Relaxed structures: PdZnIn4

In PdZnIn4, one In atom in 16 was replaced by Al, Sn or Tl. All runs used one cell of 24 atoms, in which the atoms and the lattice relaxed.

Al substituting for In in PdZnIn4 (P4/mmm), 1 in 16, relaxed in r2SCAN:
24
Lattice="0 9.0556 0 -9.0666 0 0 4.5333 4.5278 6.4427" pbc="T T T"
Pd -4.533 4.526 0.085
Pd -4.533 9.057 0.085
Al 0 2.264 1.398
In 0 6.792 1.5
In -6.851 4.498 1.588
In -2.215 4.498 1.588
In -4.533 6.792 1.641
In -6.851 9.085 1.588
In -2.215 9.085 1.588
In -4.533 2.264 1.671
Zn -2.107 2.264 3.177
Zn 2.107 2.264 3.177
Zn -2.201 6.792 3.214
Zn 2.201 6.792 3.214
In -4.533 6.792 4.796
In -4.533 11.319 4.811
In -2.238 4.518 4.869
In 2.238 4.518 4.869
In 0 6.792 4.938
In -2.238 9.065 4.869
In 2.238 9.065 4.869
In 0 11.319 4.932
Pd -4.533 4.605 6.424
Pd -4.533 8.979 6.424

Al substituting for In in PdZnIn4 (P4/mmm), 1 in 16, relaxed in PBEsol:
24
Lattice="0 8.999 0 -9.0175 0 0 4.5087 4.4995 6.4097" pbc="T T T"
Pd -4.509 4.498 0.08
Pd -4.509 9.001 0.08
Al 0 2.25 1.394
In 0 6.749 1.498
In -6.809 4.473 1.58
In -2.208 4.473 1.58
In -4.509 6.749 1.631
In -6.809 9.025 1.58
In -2.208 9.025 1.58
In -4.509 2.25 1.661
Zn -2.102 2.25 3.163
Zn 2.102 2.25 3.163
Zn -2.19 6.749 3.198
Zn 2.19 6.749 3.198
In -2.228 4.491 4.845
In 2.228 4.491 4.845
In -4.509 6.749 4.767
In -2.228 9.007 4.845
In 2.228 9.007 4.845
In -4.509 11.249 4.788
In 0 6.749 4.907
In 0 11.249 4.901
Pd -4.509 4.573 6.393
Pd -4.509 8.925 6.393

Sn substituting for In in PdZnIn4 (P4/mmm), 1 in 16, relaxed in r2SCAN:
24
Lattice="0 9.0978 0 -9.0946 0 0 4.5473 4.5489 6.5081" pbc="T T T"
Pd 0 0.018 0.01
Pd 0 4.531 0.01
In -4.547 2.274 1.587
Sn 0 2.274 1.589
In -6.805 4.568 1.588
In -2.29 4.568 1.588
In -4.547 6.823 1.595
In 0 6.823 1.592
In -6.805 9.078 1.588
In -2.29 9.078 1.588
Zn -6.821 2.274 3.249
Zn -2.273 2.274 3.249
Zn -2.263 6.823 3.261
Zn 2.263 6.823 3.261
In -2.274 4.546 4.913
In 2.274 4.546 4.913
In -4.547 6.823 4.889
In 0 6.823 4.916
In -2.274 9.101 4.913
In 2.274 9.101 4.913
In -4.547 11.372 4.938
In 0 11.372 4.939
Pd 0 4.554 6.502
Pd 0 9.092 6.502

Sn substituting for In in PdZnIn4 (P4/mmm), 1 in 16, relaxed in PBEsol:
24
Lattice="0 9.0475 0 -9.0494 0 0 4.5247 4.5238 6.462" pbc="T T T"
Pd 0 0.018 0.01
Pd 0 4.506 0.01
In -4.525 2.262 1.576
Sn 0 2.262 1.577
In -6.771 4.543 1.579
In -2.279 4.543 1.579
In -4.525 6.786 1.583
In 0 6.786 1.583
In -6.771 9.029 1.579
In -2.279 9.029 1.579
Zn -6.785 2.262 3.228
Zn -2.265 2.262 3.228
Zn -2.252 6.786 3.237
Zn 2.252 6.786 3.237
In -4.525 6.786 4.849
In -2.263 4.521 4.879
In 2.263 4.521 4.879
In 0 6.786 4.879
In -2.263 9.05 4.879
In 2.263 9.05 4.879
In -4.525 11.309 4.902
In 0 11.309 4.899
Pd 0 4.529 6.456
Pd 0 9.042 6.456

Tl substituting for In in PdZnIn4 (P4/mmm), 1 in 16, relaxed in r2SCAN:
24
Lattice="0 9.1339 0 -9.1294 0 0 4.5647 4.5669 6.4882" pbc="T T T"
In -4.565 2.283 1.565
Tl 0 2.283 1.63
In -6.83 4.583 1.58
In -2.299 4.583 1.58
In -4.565 6.85 1.581
In 0 6.85 1.608
In -6.83 9.118 1.58
In -2.299 9.118 1.58
Zn -6.836 6.85 3.25
Zn -2.293 6.85 3.25
Zn -6.804 11.417 3.26
Zn -2.326 11.417 3.26
In -2.284 4.571 4.897
In 2.284 4.571 4.897
In -4.565 6.85 4.913
In 0 6.85 4.888
In -2.284 9.13 4.897
In 2.284 9.13 4.897
In -4.565 11.417 4.909
In 0 11.417 4.917
Pd 0 4.572 6.47
Pd 0 9.128 6.47
Pd -4.565 9.172 6.476
Pd -4.565 13.663 6.476

Tl substituting for In in PdZnIn4 (P4/mmm), 1 in 16, relaxed in PBEsol:
24
Lattice="0 9.0794 0 -9.073 0 0 4.5365 4.5397 6.448" pbc="T T T"
In -4.537 2.27 1.564
Tl 0 2.27 1.614
In -6.794 4.553 1.572
In -2.279 4.553 1.572
In -4.537 6.81 1.578
In 0 6.81 1.591
In -6.794 9.066 1.572
In -2.279 9.066 1.572
Zn -6.8 6.81 3.229
Zn -2.273 6.81 3.229
Zn -6.772 11.349 3.239
Zn -2.301 11.349 3.239
In -2.267 4.543 4.866
In 2.267 4.543 4.866
In -4.537 6.81 4.878
In 0 6.81 4.863
In -2.267 9.076 4.866
In 2.267 9.076 4.866
In -4.537 11.349 4.871
In 0 11.349 4.889
Pd 0 4.545 6.439
Pd -4.537 9.114 6.43
Pd 0 9.074 6.439
Pd -4.537 13.585 6.43
